Relaxed structures: amorphous Si61Al39 oxynitride with 42% N

A learned potential made each cell by melting and quenching, and DFT then relaxed it at 0 K.

A cell of the glass, with its volume free (Al16N26O35Si25), relaxed in r2SCAN+rVV10:
102
Lattice="10.5784 0 0 0 10.5784 0 0 0 10.5784" pbc="T T T"
N 10.417 10.086 0.073
O 2.449 0.413 0.186
Si 1.467 9.66 0.338
Si 9.188 4.041 0.374
O 0.251 4.231 0.439
N 6.68 7.216 0.365
O 8.865 2.462 0.792
Si 7.568 8.607 0.896
Si 2.829 1.712 1.126
Al 5.891 2.634 1.105
N 5.747 4.409 1.306
N 8.506 5.267 1.409
Si 6.781 5.753 1.366
Al 1.762 5.174 1.482
O 2.963 7.144 1.46
O 4.437 1.588 1.635
Si 9.987 9.481 1.625
N 8.984 8.043 1.703
N 1.08 9.155 1.938
O 6.638 9.526 1.952
O 6.868 1.584 2.192
N 0.584 6.381 2.224
Al 5.324 0.166 2.34
O 1.695 1.868 2.29
Si 9.49 6.486 2.302
Al 8.69 1.732 2.389
Si 1.702 7.66 2.427
O 3.928 9.708 2.574
N 9.146 10.531 2.747
N 2.955 4.705 2.794
Al 4.769 4.896 2.787
N 6.279 6.132 3.068
Al 7.486 10.087 3.6
N 9.846 2.483 3.734
Si 0.979 2.013 3.809
N 8.991 6.262 3.966
N 2.272 7.966 3.984
Si 3.557 9.055 4.004
O 5.864 0.112 4.083
Al 7.585 5.124 4.17
Si 6.171 7.387 4.271
Si 2.947 4.254 4.429
Al 9.868 0.016 4.492
O 4.666 4.165 4.515
O 4.769 8.053 4.502
N 7.422 8.489 4.476
O 2.02 2.945 4.627
O 10.027 8.782 4.749
N 0.949 0.598 4.765
N 7.441 3.508 4.922
Si 8.827 7.67 4.873
Si 8.825 2.514 5.223
Al 1.052 8.138 5.228
N 3.485 10.326 5.2
N 8.366 0.75 5.328
Si 5.004 0.369 5.456
O 6.493 6.251 5.547
O 5.036 1.888 5.782
Al 5.773 3.424 5.777
O 2.624 5.075 5.768
Si 2.02 0.19 6.046
O 0.379 6.765 6.029
O 1.517 9.23 6.483
O 8.598 7.374 6.559
N 9.691 2.997 6.689
O 5.766 10.187 6.796
Al 7.598 0.173 6.926
Al 1.586 5.791 6.875
Si 7.27 6.457 6.982
O 8.032 5.099 7.237
N 1.828 1.115 7.444
O 5.608 3.629 7.576
Al 10.145 7.202 7.598
Al 0.241 1.939 7.749
Si 9.306 4.261 7.78
O 2.261 7.081 7.781
O 3.375 9.432 7.918
O 8.37 9.624 7.906
O 7.217 1.578 7.965
N 0.094 5.372 8.159
O 6.429 7.047 8.162
Si 1.883 8.621 8.202
Si 4.741 10.149 8.264
N 0.068 8.693 8.416
Si 5.792 2.296 8.474
N 4.502 1.211 8.632
O 9.635 1.028 8.811
O 1.241 3.138 8.772
Al 2.732 1.838 8.933
Si 9.482 9.81 9.159
N 8.835 3.773 9.322
O 5.554 9.206 9.325
Al 8.264 2.023 9.489
Si 0.995 4.602 9.507
Si 5.744 7.592 9.545
O 4.363 6.834 9.722
N 2.196 8.502 9.945
O 6.475 2.383 10.029
N 2.146 5.524 10.25
O 8.079 9.59 10.3
Si 2.891 7.027 10.36
O 2.97 2.772 10.513

A cell of the glass, with its volume free (Al16N24O34Si23), relaxed in r2SCAN+rVV10:
97
Lattice="10.5001 0 0 0 10.5001 0 0 0 10.5001" pbc="T T T"
Al 2.628 7.694 0.049
Si 8.273 8.193 0.018
N 10.191 2.14 0.052
N 5.554 5.095 0.306
Si 10.48 6.3 0.367
N 8.81 6.682 0.387
Al 8.6 2.875 0.565
N 2.453 4.259 0.67
O 0.969 7.588 0.66
O 2.18 1.108 0.784
Al 4.23 4.002 0.871
Al 5.397 6.77 0.933
Si 6.748 0.175 1.085
N 7.939 9.367 1.115
Si 0.673 1.484 1.334
N 7.395 1.706 1.308
O 3.724 7.155 1.415
O 10.489 5.102 1.499
O 7.744 4.113 1.65
O 0.124 0.079 1.937
O 5.011 2.932 1.939
Si 1.345 4.278 1.998
Al 8.084 5.854 2.031
Si 6.604 2.959 2.152
N 6.693 7.124 2.209
N 5.931 9.998 2.442
Si 7.098 8.73 2.541
N 0.752 2.717 2.564
Al 0.411 9.072 2.689
O 9.805 7.725 2.79
Al 2.881 6.88 2.94
N 1.996 5.243 3.233
O 1.944 8.374 3.199
O 8.861 5.549 3.591
O 6.809 3.08 3.721
Al 5.379 0.091 4.049
O 7.838 9.126 3.998
O 3.866 0.836 4.11
Si 9.7 6.803 4.104
Si 0.321 2.342 4.216
O 3.857 7.032 4.342
N 9.238 1.617 4.497
O 0.095 9.438 4.534
O 1.363 1.251 4.816
Si 7.773 2.469 4.832
Al 9.092 10.28 4.807
Si 1.497 5.125 4.863
Al 1.585 8.517 4.97
O 6.718 1.136 5.118
N 0.36 3.822 5.17
N 0.68 6.695 5.171
Si 2.827 0.752 5.336
O 5.435 5.165 5.394
O 8.838 7.353 5.403
Si 4.117 6.057 5.621
Al 7.293 8.278 5.623
N 5.631 9.456 5.601
O 2.797 5.082 5.82
N 2.776 9.565 5.892
N 8.013 3.665 5.987
Si 9.663 3.758 6.437
Al 6.818 5.08 6.437
Si 6.592 0.156 6.456
O 3.318 1.774 6.476
Si 4.205 8.845 6.51
N 8.138 9.839 6.504
Al 10.039 6.92 6.675
O 6.88 7.039 6.786
N 4.186 7.202 6.9
O 9.552 5.311 7.209
O 10.236 8.398 7.55
O 6.219 1.166 7.65
N 10.085 2.916 7.859
O 4.839 9.464 7.946
Si 9.068 9.457 7.917
Al 2.659 2.271 7.96
N 6.187 5.096 8.136
Al 5.564 6.787 8.054
O 2.604 3.897 8.482
O 9.424 0.324 8.653
N 1.497 1.021 8.688
Al 9.675 4.434 8.829
Si 10.43 1.607 8.901
O 8.131 8.627 8.991
O 3.867 1.395 9.141
Si 5.527 1.363 9.108
N 0.486 5.453 9.494
O 2.953 6.377 9.464
Si 6.442 4.364 9.557
Si 2.139 4.971 9.579
Si 4.83 9.266 9.555
O 5.889 2.807 9.656
O 8.145 4.002 9.684
O 5.508 7.748 9.785
Si 2.58 0.453 9.856
N 5.859 0.037 10.113
N 3.212 9.372 10.062

A cell of the glass, with its volume free (Al16N26O35Si25), relaxed in r2SCAN+rVV10:
102
Lattice="10.4627 0 0 0 10.4627 0 0 0 10.4627" pbc="T T T"
Al 7.422 6.337 0.057
O 1.971 10.461 0.062
O 4.955 8.409 0.283
Si 3.399 9.506 0.315
O 3.183 2.53 0.645
Si 10.25 6.94 0.607
N 9.173 0.434 0.693
Si 4.765 1.813 0.748
Al 0.264 9.864 0.7
O 4.322 0.266 0.91
Si 0.628 4.405 0.879
N 6.951 4.738 1.042
N 1.287 5.989 1.025
Al 5.074 4.771 1.149
O 2.725 8.329 1.236
Si 8.29 3.746 1.347
O 6.911 7.354 1.538
N 0.957 2.884 1.679
Si 5.253 7.63 1.686
O 9.665 4.534 1.844
N 4.261 6.275 1.839
Si 2.59 6.792 1.84
O 5.123 3.008 1.976
Al 8.165 0.621 2.15
N 9.525 7.418 2.127
Si 2.529 2.779 2.306
O 6.294 0.878 2.545
N 0.694 9.709 2.497
N 8.258 2.569 2.635
Si 8.039 7.878 2.738
O 5.163 8.763 2.798
O 2.715 4.254 3.038
Al 10.138 3.111 3.14
N 7.779 9.507 3.114
N 2.832 1.415 3.227
Al 0.337 8.083 3.249
Al 6.444 2.529 3.26
Si 1.487 0.366 3.41
N 1.872 6.913 3.446
Si 6.13 9.922 3.435
O 0.235 1.452 4.007
O 7.596 7.084 4.082
Si 1.818 5.174 4.152
N 0.345 4.337 4.493
O 2.221 10.006 4.667
O 5.602 5.492 4.795
Al 3.66 0.769 4.921
O 6.178 2.69 4.924
Al 2.327 8.175 4.905
N 5.356 10.317 4.851
O 8.255 4.805 5.133
Si 7.109 5.922 5.092
O 0.417 8.211 5.084
O 2.708 5.418 5.445
N 3.991 7.898 5.443
Si 10.307 1.448 5.644
Al 4.253 6.157 5.739
O 9.223 2.607 5.759
Si 9.628 4.224 5.795
O 9.729 10.449 5.942
N 3.755 2.288 5.98
Si 4.839 9.2 6.039
Si 5.394 2.574 6.334
O 1.189 1.782 6.443
Si 10.357 9.045 6.456
O 7.087 6.496 6.631
O 3.728 10.22 6.669
Si 2.525 2.448 7.105
O 5.997 1.385 7.309
O 5.44 3.912 7.29
O 5.903 8.784 7.273
N 9.962 4.595 7.445
O 4.483 6.132 7.51
N 9.36 8.137 7.496
N 1.208 9.107 7.546
Al 7.579 7.889 7.612
N 2.399 3.979 7.806
Al 6.158 5.69 8.027
Al 2.634 10.105 7.99
Si 1.026 4.872 8.23
Al 4.012 4.603 8.29
O 1.199 6.505 8.326
O 2.705 1.417 8.46
Si 0.359 7.935 8.526
O 8.17 1.147 8.622
O 7.533 4.695 8.65
Si 6.56 1.002 8.773
Si 9.215 4.535 9.135
N 6.604 7.262 9.106
Si 5.498 8.622 9.116
O 3.757 9.22 9.097
O 0.217 1.482 9.29
O 6.34 9.977 9.347
N 0.483 4.159 9.692
Al 6.586 3.693 9.821
N 4.992 4.711 9.787
Si 9.179 1.507 9.859
Al 1.768 1.78 10.008
N 5.905 1.999 10.003
N 9.164 6.028 10.103
N 8.59 3.135 10.217
N 0.205 8.312 10.17

A cell of the glass, with its volume free (Al16N26O35Si25), relaxed in r2SCAN+rVV10:
102
Lattice="10.6664 0 0 0 10.6664 0 0 0 10.6664" pbc="T T T"
Al 4.773 4.737 0.107
Si 1.112 0.197 0.237
O 1.019 4.437 0.247
N 10.277 1.083 0.293
N 1.07 9.153 0.382
O 5.327 10.255 0.492
N 6.537 4.275 0.783
N 1.701 6.889 0.928
Si 6.593 2.562 1.068
Si 1.853 5.291 1.41
Si 9.176 0.81 1.5
N 3.525 4.941 1.467
N 7.538 7.781 1.55
O 1.853 0.595 1.655
N 8.083 2.056 1.732
Al 7.203 5.714 1.839
Si 1.012 8.165 1.807
O 5.285 1.987 1.957
Al 5.134 0.135 2.115
N 8.772 5.098 2.402
O 10.209 7.525 2.418
N 9.338 10.235 2.528
N 5.71 6.295 2.709
N 0.945 5.119 2.849
Si 6.271 7.871 2.77
O 5.083 8.986 2.757
Al 8.705 3.37 2.946
Si 4.244 5.496 2.965
Si 10.104 5.899 2.993
Al 8.772 8.58 3.136
N 1.968 8.78 3.089
Si 2.126 10.525 3.117
N 3.739 0.419 3.423
Al 3.962 2.313 3.496
O 6.347 0.181 3.612
N 4.564 4.057 3.818
O 3.222 6.464 3.806
N 10.045 2.933 4.046
O 7.172 3.024 3.991
O 7.252 8.223 4.011
Al 9.904 0.037 4.226
O 2.295 2.687 4.293
Al 0.949 3.914 4.26
N 1.064 0.324 4.358
Si 2.583 7.815 4.445
Al 4.85 9.838 4.369
Si 6.984 1.355 4.533
O 9.869 6.257 4.581
Si 5.796 3.632 4.803
O 9.599 9.029 4.754
N 8.492 0.99 5.169
N 5.428 1.993 5.235
O 3.82 8.629 5.169
Si 1.659 1.53 5.385
Si 9.492 2.342 5.561
Si 0.355 6.254 5.744
N 1.45 7.533 5.699
O 6.316 4.517 6.021
N 0.932 4.726 5.968
O 5.081 10.316 6.16
N 0.336 1.953 6.372
Al 9.544 8.771 6.429
Si 4.534 1.226 6.508
N 2.856 1.228 6.568
N 8.92 3.511 6.7
O 10.018 7.068 7.022
Si 7.526 4.319 7.091
Si 4.345 9.095 7.138
Al 0.135 3.648 7.186
O 5.046 7.649 7.288
Al 1.373 8.247 7.419
O 2.727 9.375 7.398
O 8.251 8.975 7.59
N 0.075 9.664 7.682
Al 1.684 0.253 7.782
N 7.682 5.863 7.785
O 5.256 1.673 7.854
Si 9.184 6.396 8.364
Al 6.168 6.937 8.387
O 8.832 0.831 8.54
O 6.828 3.624 8.492
O 4.833 9.862 8.546
O 10.413 5.287 8.562
Si 9.177 9.926 8.574
O 0.303 2.953 8.878
O 1.66 7.368 8.875
Si 5.632 2.591 9.079
O 1.82 0.554 9.495
Al 9.555 1.999 9.545
O 5.708 5.789 9.635
O 4.411 3.408 9.692
O 6.403 8.253 9.74
Si 10.578 4.257 9.82
Al 7.411 4.899 9.813
N 8.631 6.644 9.967
Si 5.01 9.226 10
O 9.016 3.739 10.089
O 8.792 9.358 10.104
O 6.483 1.854 10.254
Si 2.103 7.93 10.307
O 3.721 8.277 10.313
Si 7.91 8.052 10.58
